Relaxed surfaces of Ca2Fe2N3 (C2/m)

Miller indices refer to the conventional cell with roughly a = 10.1 Å, b = 3.3 Å, c = 5.6 Å, beta = 106.8°. A slab's termination, or an adsorbate's site, needn't be the most stable one. Unless it was free, the lattice is the bulk crystal's, which may come from another functional.

A (001) slab with CO added as an adsorbate (1 C, 8 Ca, 8 Fe, 12 N and 1 O atoms, net moment 2 μB), relaxed in r2SCAN with the first 14 atoms held:
30
Lattice="5.4908 0 0 1.9599 6.427 0 0 0 23.5272" pbc="T T F"
Ca 5.246 1.829 6.339
Ca 6.226 5.043 6.339
N 2.925 0.834 6.651
N 3.905 4.048 6.651
Fe 2.681 2.711 7.29
Fe 3.661 5.925 7.29
N 5.471 0.009 7.864
N 6.451 3.223 7.864
Fe 3.771 0.514 8.504
Fe 4.751 3.728 8.504
N 3.548 2.398 9.157
N 4.528 5.612 9.157
Ca 1.143 1.405 9.524
Ca 2.123 4.618 9.524
Ca 3.852 2.315 11.516
Ca 4.858 5.425 11.467
N 1.436 1.31 11.884
N 2.479 4.425 11.934
Fe 1.152 3.168 12.402
Fe 2.17 6.382 12.5
N 4.025 0.488 13.076
N 5.074 3.706 13.319
Fe 2.318 0.848 13.601
Fe 3.329 4.284 13.787
N 3.024 6.138 14.351
Ca 5.428 1.873 14.805
Ca 6.208 5.248 14.856
C 2.714 2.019 15.183
N 2.172 3.202 15.21
O 3.56 1.468 16

A (001) slab with CO added as an adsorbate (1 C, 8 Ca, 8 Fe, 12 N and 1 O atoms), relaxed in r2SCAN with the first 14 atoms held:
30
Lattice="5.4908 0 0 1.9599 6.427 0 0 0 23.5272" pbc="T T F"
Ca 5.246 1.829 6.339
Ca 6.226 5.043 6.339
N 2.925 0.834 6.651
N 3.905 4.048 6.651
Fe 2.681 2.711 7.29
Fe 3.661 5.925 7.29
N 5.471 0.009 7.864
N 6.451 3.223 7.864
Fe 3.771 0.514 8.504
Fe 4.751 3.728 8.504
N 3.548 2.398 9.157
N 4.528 5.612 9.157
Ca 1.143 1.405 9.524
Ca 2.123 4.618 9.524
Ca 3.798 2.245 11.535
Ca 4.868 5.457 11.477
N 1.373 1.248 11.867
N 2.357 4.415 11.856
Fe 1.175 3.084 12.622
Fe 2.083 6.401 12.552
N 3.924 0.42 13.197
N 5.001 3.671 13.207
Fe 3.284 4.321 13.576
Fe 2.165 0.833 13.703
N 2.34 2.791 14.336
N 2.928 6.005 14.385
Ca 6.174 5.028 14.85
Ca 4.639 1.994 14.966
C 2.115 2.61 15.671
O 0.944 2.993 16.117

A (001) slab with CO added as an adsorbate (1 C, 8 Ca, 8 Fe, 12 N and 1 O atoms, net moment 2 μB), relaxed in r2SCAN with the first 14 atoms held:
30
Lattice="5.4908 0 0 1.9599 6.427 0 0 0 23.5272" pbc="T T F"
Ca 5.246 1.829 6.339
Ca 6.226 5.043 6.339
N 2.925 0.834 6.651
N 3.905 4.048 6.651
Fe 2.681 2.711 7.29
Fe 3.661 5.925 7.29
N 5.471 0.009 7.864
N 6.451 3.223 7.864
Fe 3.771 0.514 8.504
Fe 4.751 3.728 8.504
N 3.548 2.398 9.157
N 4.528 5.612 9.157
Ca 1.143 1.405 9.524
Ca 2.123 4.618 9.524
Ca 3.756 2.302 11.618
Ca 4.844 5.436 11.581
N 2.028 4.653 11.781
N 1.392 1.292 11.867
Fe 1.149 3.172 12.551
Fe 2.149 6.35 12.567
N 3.999 0.461 13.227
N 4.927 3.649 13.183
Fe 2.274 0.945 13.727
N 2.046 2.828 14.259
N 2.988 6.061 14.323
Fe 3.543 4.08 14.434
Ca 5.316 1.826 14.845
Ca 6.326 4.962 14.795
C 4.297 3.897 16.007
O 5.268 3.598 16.697

A (001) slab (8 Ca, 8 Fe and 12 N atoms), relaxed in HSE06+D4 with the first 14 atoms held:
28
Lattice="5.4908 0 0 1.9599 6.427 0 0 0 23.5272" pbc="T T F"
Ca 5.246 1.829 6.339
Ca 6.226 5.043 6.339
N 2.925 0.834 6.651
N 3.905 4.048 6.651
Fe 2.681 2.711 7.29
Fe 3.661 5.925 7.29
N 5.471 0.009 7.864
N 6.451 3.223 7.864
Fe 3.771 0.514 8.504
Fe 4.751 3.728 8.504
N 3.548 2.398 9.157
N 4.528 5.612 9.157
Ca 1.143 1.405 9.524
Ca 2.123 4.618 9.524
Ca 3.777 2.239 11.481
Ca 4.757 5.452 11.481
N 1.428 1.203 11.842
N 2.408 4.417 11.842
Fe 1.136 3.121 12.434
Fe 2.116 6.334 12.434
N 3.977 0.409 13.157
N 4.957 3.622 13.157
Fe 2.249 0.929 13.731
Fe 3.229 4.142 13.731
N 2.035 2.755 14.407
N 3.015 5.969 14.407
Ca 5.195 1.79 14.639
Ca 6.175 5.003 14.639

A (001) slab with CO added as an adsorbate (1 C, 8 Ca, 8 Fe, 12 N and 1 O atoms, net moment 2 μB), relaxed in HSE06+D4 with the first 14 atoms held:
30
Lattice="5.4908 0 0 1.9599 6.427 0 0 0 23.5272" pbc="T T F"
Ca 5.246 1.829 6.339
Ca 6.226 5.043 6.339
N 2.925 0.834 6.651
N 3.905 4.048 6.651
Fe 2.681 2.711 7.29
Fe 3.661 5.925 7.29
N 5.471 0.009 7.864
N 6.451 3.223 7.864
Fe 3.771 0.514 8.504
Fe 4.751 3.728 8.504
N 3.548 2.398 9.157
N 4.528 5.612 9.157
Ca 1.143 1.405 9.524
Ca 2.123 4.618 9.524
Ca 3.767 2.31 11.533
Ca 4.791 5.447 11.475
N 1.361 1.313 11.848
N 2.367 4.481 11.857
Fe 1.067 3.166 12.339
Fe 2.129 6.355 12.516
N 3.97 0.493 13.052
N 4.998 3.703 13.284
Fe 2.268 0.789 13.688
Fe 3.278 4.275 13.808
N 2.855 6.157 14.389
Ca 5.316 1.864 14.765
Ca 6.148 5.219 14.839
N 2.003 3.195 15.25
C 2.615 2.073 15.277
O 3.489 1.555 16.056
